Crystal record: Cs4HfO4 (C2/m)

Cs4HfO4 was built from Cs4PtO4 (C2/m; itself a constructed crystal) by replacing Pt by Hf.

Method
r2SCAN: meta-GGA DFT (VASP), gave the structure
HSE06: hybrid DFT (VASP), at the r2SCAN geometry
PBEsol: plane-wave DFT (VASP), relaxed for itself
MACE-MPA-0: machine-learned potential, relaxed for itself

Computing times, on virtual CPUs of a shared Intel Xeon server
Method | k-points | One run
r2SCAN (VASP) | 6×6×5 | not given
r2SCAN (GPAW) | 6×6×5 | 8.6 min on 8 CPUs
PBEsol (VASP) | 6×6×5 | not given
TPSS (VASP) | 6×6×5 | not given
HSE06 (VASP) | 3×3×3 | not given
MACE-MPA-0 | n/a | under 1 s on 1 CPU
One run is the wall time to compute the 9-atom cell from scratch, at fixed geometry with those k-points, plus any analysis of its bands, orbitals and charges, which differs between methods.

A machine-learned potential finds that this structure, once disturbed, distorts and gains at least 374 meV per atom.

Structure
{"space_group": "C2/m (No. 12)", "abc_angstrom": [10.487, 6.948, 6.666], "angles": [90, 107.08, 90], "sites": [["O", "8j", 0.1016, 0.205, 0.196], ["Cs", "4i", 0.1909, 0, 0.5908], ["Cs", "4i", 0.3938, 0, 0.1665], ["Hf", "2a", 0, 0, 0]]}

Cs has 4 O at 2.90 to 3.18 Å; Hf has 4 O at 2.01 Å.

Properties
Property | r2SCAN | HSE06 | PBEsol | MACE-MPA-0
Band gap (eV) | 1.00 | 1.97 | 0.64 | n/a
Formation energy (eV/atom) | −1.876 | n/a | −1.745 | −1.828
Volume per atom (Å³) | 25.79 | n/a | 24.97 | 27.80
Harmonic-mean electron mass (m_e) | 0.975 | n/a | 0.692 | n/a

In r2SCAN the gap is nearly direct; the valence edge is mainly O p; the conduction edge is mainly Hf d and Hf s.

Stability
At 0 K, MACE-MPA-0 finds it unstable against strain.